Relaxed structures: amorphous Ge24Sb20Te30Se26

A learned potential made each cell by melting and quenching, and DFT then relaxed it at 0 K.

A cell of the glass, with its volume free (24 Ge, 20 Sb, 26 Se and 30 Te atoms), relaxed in r2SCAN+rVV10:
100
Lattice="14.7105 0 0 0 14.7105 0 0 0 14.7105" pbc="T T T"
Te 8.824 2.514 0.117
Te 8.274 7.257 0.055
Ge 12.097 13.958 0.09
Te 4.424 7.292 0.514
Ge 0.972 14.105 0.689
Te 1.697 1.932 0.774
Sb 1.636 7.755 0.752
Ge 4.252 4.643 1.042
Se 2.782 12.606 1.04
Ge 10.156 8.433 1.428
Se 6.572 4.403 1.659
Te 14.071 10.204 1.776
Sb 12.203 6.678 2.091
Ge 12.291 13.403 2.555
Ge 12.63 2.595 2.711
Te 10.562 4.439 2.753
Se 14.502 14.329 2.793
Sb 1.639 5.184 2.936
Ge 6.852 8.964 2.909
Se 9.134 10.044 2.864
Se 5.862 11.763 3.072
Sb 1.508 11.602 3.16
Se 7.055 0.622 3.43
Se 3.107 9.534 3.362
Te 10.927 0.672 3.557
Se 8.063 6.751 3.64
Se 4.265 2.636 3.659
Sb 12.215 10.904 3.787
Ge 3.834 6.54 3.944
Sb 7.978 13.003 3.994
Sb 6.024 4.802 4.176
Sb 1.557 2.605 4.39
Se 12.625 7.274 4.588
Ge 5.205 0.861 4.92
Ge 14.588 5.842 4.871
Te 3.164 13.94 5.037
Ge 4.75 11.871 5.235
Se 5.769 8.665 5.373
Ge 10.891 4.88 5.533
Te 13.654 3.426 5.659
Ge 9.23 6.771 5.769
Ge 3.54 9.745 5.834
Te 14.267 10.517 5.769
Te 9.019 2.836 5.986
Ge 3.133 5.994 6.357
Se 10.859 12.722 6.544
Te 6.942 12.607 6.642
Se 0.923 6.957 6.696
Te 9.663 9.184 6.721
Te 2.725 3.268 6.872
Sb 11.829 0.424 6.968
Sb 6.404 0.8 7.417
Se 7.562 6.044 7.372
Ge 12.966 11.994 7.451
Sb 7.016 8.541 7.7
Se 14.038 14.024 7.925
Ge 9.692 2.885 8.462
Sb 0.403 4.059 8.451
Te 4.259 6.896 8.537
Se 5.766 3.39 8.566
Se 4.229 14.622 8.609
Te 11.408 4.842 8.728
Ge 12.435 8.209 8.818
Se 2.141 9.812 9.113
Se 10.403 0.736 9.169
Se 14.269 1.953 9.656
Sb 5.452 10.764 9.831
Te 12.781 10.819 9.837
Ge 7.738 3.31 9.929
Se 14.348 6.963 10.159
Te 8.079 11.607 10.28
Sb 4.352 1.838 10.351
Sb 0.78 11.528 10.459
Te 2.456 4.165 10.585
Se 10.732 8.144 10.663
Sb 2.312 7.841 10.813
Ge 10.383 5.822 10.946
Se 7.576 1.237 11.252
Te 7.821 5.406 11.411
Te 5.304 8.543 11.705
Se 4.371 12.308 11.75
Se 2.288 0.52 11.885
Ge 0.579 2.537 11.85
Ge 6.912 13.022 12.365
Sb 13.486 7.361 12.609
Sb 10.419 1.72 12.654
Te 11.734 5.106 13.037
Sb 8.704 9.451 12.963
Te 1.21 9.744 12.974
Te 4.817 3.74 13.075
Te 10.156 13.613 13.078
Ge 6.754 1.958 13.45
Te 14.198 13.221 13.472
Sb 4.283 10.381 13.631
Ge 3.48 1.48 13.695
Te 0.614 5.64 13.882
Se 5.39 0.178 14.339
Te 11.189 10.021 14.29
Te 7.094 11.274 14.481
Te 12.563 1.856 14.612

A cell of the glass, with its volume free (24 Ge, 20 Sb, 26 Se and 30 Te atoms), relaxed in r2SCAN+rVV10:
100
Lattice="14.8141 0 0 0 14.8141 0 0 0 14.8141" pbc="T T T"
Ge 4.942 9.71 0.036
Se 0.568 13.958 0.042
Ge 0.275 4.257 0.223
Se 4.799 7.353 0.25
Sb 2.606 10.892 0.614
Sb 11.406 10.167 0.917
Sb 12.009 3.572 0.972
Ge 8.234 4.835 0.952
Te 10.306 1.385 1.539
Se 6.627 10.507 1.547
Se 13.549 11.475 1.493
Ge 11.981 13.429 1.667
Te 6.25 1.178 1.888
Te 2.168 1.977 2.02
Te 12.054 7.718 2.087
Ge 4.499 3.367 2.247
Se 8.177 6.88 2.171
Ge 8.263 2.775 2.34
Se 0.905 5.952 2.702
Sb 14.737 8.404 2.769
Te 13.682 0.177 3.233
Sb 5.927 6.703 3.432
Ge 5.621 9.432 3.411
Te 3.019 9.942 3.386
Te 10.018 12.517 3.384
Se 12.047 4.255 3.522
Te 1.022 13.138 3.615
Se 4.467 13.755 4.212
Ge 14.172 5.109 4.327
Sb 2.575 0.707 4.647
Se 4.297 3.089 4.739
Se 8.299 3.349 4.667
Ge 10.985 6.98 5.259
Te 6.954 10.482 5.406
Sb 11.918 0.909 5.452
Ge 11.311 13.144 5.526
Sb 6.626 14.317 5.526
Ge 6.386 2.223 5.568
Se 0.209 3.454 5.745
Te 13.713 7.33 5.67
Se 12.987 11.454 5.742
Se 7.129 6.477 5.791
Ge 0.282 12.427 6.113
Ge 3.612 10.931 6.378
Te 10.938 4.745 6.928
Ge 6.268 8.414 6.856
Se 1.244 10.499 6.991
Te 3.685 8.165 7.082
Te 10.396 8.69 7.363
Se 0.779 14.304 7.353
Se 10.08 12.816 7.546
Se 6.229 3.152 7.758
Sb 0.602 5.352 7.799
Sb 13.313 0.959 7.879
Ge 5.55 14.25 7.965
Sb 4.125 1.702 8.238
Se 4.199 12.366 8.488
Sb 8.891 6.574 8.551
Ge 12.792 5.389 8.67
Sb 10.517 1.982 8.841
Ge 11.967 13.67 8.881
Se 6.948 8.622 9.092
Te 7.783 14.58 9.331
Se 1.388 3.377 9.395
Sb 12.227 7.828 9.66
Se 13.049 11.77 9.869
Te 1.139 7.691 9.962
Sb 4.091 8.157 10.019
Te 12.168 3.632 10.484
Te 9.174 10.926 10.478
Te 4.654 5.465 10.558
Se 10.986 0.096 10.7
Se 8.256 3.847 10.706
Se 10.095 6.911 10.836
Ge 7.107 1.771 10.873
Te 4.463 1.9 11.041
Te 1.623 14.559 11.129
Ge 14.1 6.334 11.372
Ge 0.611 4.222 11.483
Sb 3.994 12.908 11.517
Ge 7.06 5.728 11.801
Sb 11.316 12.082 11.905
Te 2.02 10.906 12.203
Te 5.81 10.159 12.409
Sb 14.714 12.78 12.588
Ge 7.069 13.356 12.562
Te 14.425 2.311 13.031
Te 12.055 9.538 13.009
Sb 8.649 9.804 12.993
Se 7.888 0.95 13.059
Ge 3.018 7.373 13.33
Te 2.479 4.7 13.441
Sb 2.114 0.929 13.819
Te 13.569 6.278 13.908
Ge 5.696 1.605 14.04
Te 6.284 4.418 14.109
Te 4.676 13.619 14.241
Te 8.887 12.349 14.306
Se 10.271 5.094 14.592
Te 0.927 8.65 14.772

A cell of the glass, with its volume free (24 Ge, 20 Sb, 26 Se and 30 Te atoms), relaxed in r2SCAN+rVV10:
100
Lattice="14.6307 0 0 0 14.6307 0 0 0 14.6307" pbc="T T T"
Se 4.11 6.371 0.209
Sb 9.328 9.056 0.452
Sb 6.148 3.713 0.637
Se 6.857 8.254 0.632
Sb 8.422 13.138 0.689
Te 3.831 1.986 0.814
Te 1.352 9.347 0.851
Te 10.568 0.119 1.504
Te 11.806 4.102 1.524
Ge 9.272 5.099 1.549
Ge 12.796 13.21 1.927
Se 7.516 1.919 1.963
Sb 2.503 5.388 1.983
Se 10.187 7.373 2.393
Sb 9.053 11.021 2.557
Sb 1.221 12.476 2.728
Sb 14.254 1.702 2.847
Ge 5.435 0.919 2.96
Ge 5.883 4.559 3.238
Se 13.544 7.431 3.201
Sb 1.533 7.87 3.19
Sb 6.343 8.859 3.154
Te 11.753 11.195 3.303
Se 3.745 11.821 3.452
Ge 12.974 5.157 3.67
Te 1.772 0.324 4.016
Te 4.682 6.759 4.07
Ge 8.461 7.517 4.131
Se 0.273 3.862 4.221
Se 12.284 0.931 4.353
Te 8.236 4.874 4.437
Te 7.111 12.924 4.422
Se 4.901 2.846 4.615
Te 0.461 11.216 5.381
Ge 3.032 11.347 5.668
Sb 9.655 13.383 5.809
Te 11.566 5.472 5.857
Te 9.195 9.138 5.957
Se 4.241 9.446 6.344
Te 8.863 1.986 6.442
Te 1.242 6.646 6.382
Ge 13.435 1.407 6.471
Sb 6.122 14.451 6.596
Ge 6.74 3.832 6.73
Sb 13.675 8.58 6.741
Sb 11.628 11.439 6.784
Ge 11.369 3.01 6.892
Te 3.56 13.35 7.411
Se 4.709 5.937 7.63
Te 2.188 3.031 7.752
Te 12.506 13.932 7.942
Se 8.365 5.524 8.167
Te 8.099 13.058 8.179
Ge 0.14 4.895 8.279
Sb 2.922 8.089 8.255
Se 12.588 7.1 8.776
Te 0.471 9.985 8.785
Ge 9.577 0.783 8.952
Se 5.673 2.309 8.951
Sb 9.879 8.415 9.035
Ge 6.425 6.545 9.163
Te 6.918 9.14 9.2
Se 11.066 3.406 9.276
Te 10.759 11.032 9.487
Ge 1.531 1 9.605
Ge 4.234 11.591 9.62
Se 13.984 2.209 9.785
Sb 3.92 4.115 9.838
Ge 8.942 4.238 10.142
Se 1.304 6.105 10.207
Ge 7.682 2.032 10.272
Ge 14.299 7.88 10.277
Se 6.029 13.046 10.682
Se 2.558 12.724 11.031
Se 13.99 13.315 11.161
Ge 12.915 0.793 11.333
Se 6.164 5.634 11.276
Se 10.582 0.571 11.714
Se 9.947 8.11 11.699
Te 3.767 8.859 11.667
Te 2.638 2.299 11.832
Ge 9.999 5.726 11.868
Sb 6.583 8.742 12.038
Te 12.491 4.936 12.055
Ge 6.665 11.446 12.361
Te 14.019 8.847 12.623
Te 7.16 1.606 12.836
Sb 4.514 0.403 12.994
Te 9.199 11.831 12.952
Sb 2.725 11.255 13.151
Ge 14.201 13.516 13.542
Ge 2.158 7.341 13.625
Te 13.581 1.474 13.817
Se 8.706 5.308 13.782
Ge 10.815 1.859 13.9
Sb 12.961 6.608 14.294
Te 0.608 4.946 14.472
Se 12.779 11.919 14.475
Te 5.19 11.991 14.487
Se 1.736 13.631 14.548

A cell of the glass, with its volume free (24 Ge, 20 Sb, 26 Se and 30 Te atoms), relaxed in r2SCAN+rVV10:
100
Lattice="14.5942 0 0 0 14.5942 0 0 0 14.5942" pbc="T T T"
Sb 0.934 9.205 0.206
Te 6.73 10.804 0.511
Sb 12.572 3.056 0.691
Se 11.009 9.384 0.701
Se 9.289 13.671 0.797
Te 9.047 2.622 0.934
Se 3.182 12.461 0.891
Te 2.71 4.811 1.135
Sb 7.05 6.613 1.156
Se 13.461 12.435 1.164
Sb 9.602 5.341 1.506
Te 5.511 0.721 1.859
Te 13.365 5.576 1.879
Te 0.333 8.982 2.923
Ge 4.266 11.618 2.876
Se 12.306 1.878 2.977
Se 4.653 9.303 2.974
Sb 8.844 12.375 2.981
Sb 11.433 8.55 3.153
Ge 6.204 13.147 3.242
Sb 7.651 1.985 3.354
Te 8.569 8.516 3.362
Te 6.6 4.785 3.599
Sb 13.96 11.633 3.591
Sb 0.146 2.72 3.683
Sb 3.827 5.55 3.67
Te 1.131 0.069 4.011
Se 11.619 10.798 4.45
Se 9.611 14.427 4.421
Te 3.209 2.948 4.554
Se 2.705 11.808 4.657
Ge 2.989 9.294 4.894
Te 10.809 5.223 5.215
Te 5.8 0.067 5.406
Sb 8.465 6.792 5.75
Se 1.332 6.092 5.764
Sb 13.8 7.497 6.074
Se 7.859 11.377 6.097
Sb 11.165 2.475 6.165
Te 13.983 3.189 6.405
Se 8.156 2.406 6.74
Ge 5.027 2.958 6.719
Sb 0.903 0.422 6.816
Sb 8.244 13.999 6.755
Te 4.88 5.788 6.95
Te 0.358 9.874 7.036
Ge 4.534 12.319 6.993
Te 12.967 13.759 7.015
Te 4.797 9.508 7.129
Se 10.089 8.438 7.154
Ge 2.508 6.52 7.836
Ge 8.989 10.392 7.906
Te 2.053 12.592 8.224
Se 12.946 6.497 8.398
Se 3.922 2.092 8.761
Te 8.527 5.742 8.758
Sb 2.531 9.114 8.764
Ge 8.661 3.163 8.9
Se 6.027 13.566 8.881
Se 10.746 11.499 9.043
Te 11.299 2.786 9.062
Ge 5.953 5.254 9.341
Se 1.867 4.811 9.408
Ge 13.002 8.918 9.594
Ge 13.231 13.813 9.623
Se 7.51 9.845 9.789
Sb 10.748 0.111 10.165
Te 0.204 1.368 10.164
Ge 14.564 6.003 10.185
Ge 6.664 12.019 10.495
Te 5.109 7.405 10.614
Se 7.556 2.213 10.735
Ge 5.181 3.093 10.681
Ge 14.135 11.601 10.705
Sb 3.002 14.17 10.761
Te 10.803 7.85 10.922
Se 0.375 8.156 11.083
Ge 9.965 10.438 11.329
Te 13.076 4.649 11.756
Te 4.357 11.621 11.772
Se 8.098 13.183 11.989
Ge 8.161 5.861 12.191
Se 12.261 11.388 12.451
Ge 14.192 0.687 12.646
Te 1.009 12.969 12.599
Te 11.565 0.676 12.804
Sb 4.016 5.881 12.797
Te 4.049 1.336 12.887
Ge 5.99 9.167 12.927
Ge 12.148 6.896 13.084
Se 10.286 5.175 13.539
Se 8.115 7.962 13.53
Ge 6.464 0.349 13.802
Te 6.307 4.487 13.823
Ge 9.056 11.677 13.854
Ge 5.182 12.737 14.136
Se 4.193 8.038 14.228
Sb 0.558 6.275 14.438
Ge 13.067 10.384 14.549
Te 0.651 2.088 14.566

A cell of the glass, with its volume free (24 Ge, 20 Sb, 26 Se and 30 Te atoms), relaxed in r2SCAN+rVV10:
100
Lattice="14.5766 0 0 0 14.5766 0 0 0 14.5766" pbc="T T T"
Ge 10.956 7.672 0.402
Ge 4.611 3.584 0.476
Se 12.18 2.186 0.628
Sb 10.016 11.694 0.683
Ge 7.907 5.288 0.792
Ge 8.336 1.738 0.919
Te 4.466 13.34 0.881
Ge 2.739 1.661 0.972
Te 2.208 10.06 1.129
Te 0.545 13.994 1.057
Ge 7.355 8.683 1.196
Se 12.453 6.053 1.59
Te 12.138 10.033 1.559
Se 9.424 3.639 1.858
Ge 4.465 6.658 2.077
Se 9.082 7.168 2.171
Ge 0.604 8.171 2.195
Se 11.009 13.906 2.374
Te 7.995 10.977 2.521
Sb 1.018 4.647 2.593
Se 7.374 0.412 2.653
Te 5.895 4.518 2.687
Se 5.644 8.448 3.029
Sb 3.934 11.329 2.959
Se 2.462 6.752 3.474
Sb 12.974 12.614 3.491
Te 2.522 2.569 3.586
Te 2.202 13.254 4.099
Ge 9.164 13.286 4.144
Se 14.241 9.257 4.388
Ge 7.795 2.15 4.571
Sb 11.399 8.827 4.608
Sb 11.605 2.097 4.757
Te 13.851 5.136 4.768
Te 13.73 0.311 5.091
Te 9.742 5.026 5.39
Te 11.228 11.529 5.521
Te 3.195 9.391 5.616
Sb 7.373 6.502 5.695
Se 6.787 12.43 5.653
Se 9.57 0.665 5.879
Se 5.703 1.38 5.85
Te 8.47 9.056 5.929
Ge 2.318 11.773 6.21
Sb 0.644 7.862 6.426
Sb 0.765 3.566 6.654
Te 3.325 5.097 6.783
Se 0.122 11.745 7.109
Ge 7.146 14.403 7.139
Ge 5.547 10.904 7.172
Te 12.21 7.809 7.345
Te 12.264 2.781 7.432
Se 3.946 12.84 7.551
Sb 10.836 5.265 7.972
Sb 4.766 2.539 8.333
Ge 7.053 6.279 8.349
Ge 9.647 9.34 8.447
Ge 0.401 9.738 8.466
Te 1.782 1.02 8.739
Sb 13.536 13.977 8.817
Se 0.149 4.807 8.877
Se 5.194 7.678 8.938
Te 7.268 3.799 9.066
Te 11.508 11.888 9.205
Te 7.479 11.094 9.329
Sb 2.486 5.89 9.391
Se 2.569 9.744 9.424
Se 8.858 7.254 9.621
Te 5.772 0.231 9.814
Te 9.38 0.647 10.035
Sb 3.171 13.573 10.229
Ge 13.596 10.583 10.411
Ge 11.909 0.587 10.648
Ge 12.241 6.448 10.819
Sb 6.553 8.925 10.914
Se 0.053 12.806 10.876
Te 3.749 3.826 10.994
Se 12.244 2.934 11.228
Ge 1.502 2.259 11.293
Se 11.913 8.955 11.42
Sb 9.155 12.411 11.567
Ge 2.413 8.797 11.754
Sb 9.671 3.027 11.854
Te 4.48 10.809 11.924
Te 0.144 6.306 12.005
Se 2.986 0.524 12.531
Se 0.471 10.164 12.57
Se 10.664 5.7 12.807
Te 11.601 13.773 12.981
Te 8.866 9.812 13.137
Se 7.306 13.42 13.17
Ge 13.481 8.356 13.359
Te 6.666 2.549 13.628
Sb 14.13 1.131 13.659
Ge 2.28 12.841 13.82
Ge 10.268 1.317 13.935
Sb 12.862 4.686 14.009
Te 4.149 6.138 14.137
Sb 6.289 11.267 14.221
Se 1.127 3.163 14.296

A cell of the glass, with its volume free (24 Ge, 20 Sb, 26 Se and 30 Te atoms), relaxed in r2SCAN+rVV10:
100
Lattice="14.6551 0 0 0 14.6551 0 0 0 14.6551" pbc="T T T"
Sb 6.578 6.206 0.227
Te 2.126 10.895 0.359
Te 12.91 11.502 0.544
Ge 13.858 2.691 0.711
Sb 11.802 5.932 0.673
Te 7.882 11.793 0.91
Te 4.431 4.635 1.22
Sb 2.065 6.182 1.19
Ge 2.276 0.125 1.27
Te 5.768 8.62 1.301
Ge 7.999 14.616 1.427
Se 11.938 3.526 1.802
Te 13.832 7.724 1.81
Ge 10.41 12.329 1.897
Te 1.221 2.373 2.25
Ge 7.956 5.521 2.459
Se 10.198 6.394 2.739
Te 10.463 0.296 2.872
Se 8.215 3.189 2.929
Ge 1.512 10.602 2.894
Te 2.332 8.122 3.336
Sb 13.484 10.825 3.33
Sb 5.762 2.397 3.453
Te 6.335 14.267 3.519
Sb 8.511 9.021 3.817
Se 2.983 12.108 3.948
Se 10.301 11.207 4.05
Te 13.974 13.688 3.961
Se 7.061 6.519 4.425
Se 13.656 3.686 4.667
Te 6.421 10.762 4.668
Te 2.597 1.002 5.013
Sb 4.874 8.469 5.329
Sb 9.705 13.953 5.381
Te 2.435 5.284 5.613
Te 13.669 7.772 5.559
Ge 1.517 13.162 5.657
Ge 12.522 5.395 5.928
Se 6.118 2.843 6.025
Se 9.7 8.403 6.134
Ge 12.344 13.582 6.124
Sb 9.751 5.795 6.251
Se 9.75 1.764 6.393
Sb 0.681 3.254 6.646
Ge 4.457 1.259 6.804
Te 13.126 11.121 6.792
Te 2.577 9.465 6.872
Sb 6.196 13.914 7.186
Ge 0.989 7.128 7.383
Sb 4.629 4.974 7.472
Se 13.6 0.41 7.551
Te 6.431 8.233 7.804
Sb 12.009 8.622 8.175
Te 13.627 4.982 8.284
Se 4.615 12.198 8.372
Ge 9.262 0.941 8.536
Se 10.579 6.063 8.707
Te 3.54 2.73 8.762
Se 10.289 13.481 8.887
Sb 0.468 11.448 8.981
Se 6.968 0.803 9.141
Sb 4.219 8.888 9.344
Te 3.007 6.233 9.69
Se 2 14.619 9.671
Sb 12.427 0.104 9.856
Te 7.024 4.679 9.866
Te 14.444 8.828 9.865
Se 10.155 2.587 10.02
Ge 8.605 7.234 9.979
Te 9.921 9.815 9.97
Te 0.019 2.752 10.416
Ge 3.749 13.193 10.362
Se 13.353 12.426 10.758
Se 2.463 11.39 11.341
Te 7.085 11.674 11.26
Ge 8.246 2.987 11.45
Se 12.405 6.306 11.664
Te 6.201 8.163 11.736
Ge 1.609 1.158 11.791
Sb 4.978 5.644 11.777
Ge 5.648 13.721 11.925
Ge 9.989 6.51 12.048
Sb 12.682 3.749 12.238
Se 3.697 2.18 12.28
Ge 7.296 0.908 12.533
Sb 11.003 10.47 12.515
Ge 0.468 12.132 12.848
Se 9.435 14.502 12.957
Ge 8.865 12.136 13.111
Te 2.607 7.401 13.348
Te 9.376 4.293 13.443
Ge 4.51 9.436 13.685
Ge 0.847 14.501 13.781
Se 14.547 4.457 13.9
Te 9.807 8.351 13.984
Se 4.667 13.349 14.028
Se 13.265 0.76 14.079
Sb 14.559 9.38 14.072
Ge 4.112 1.054 14.393
Se 6.38 2.007 14.497
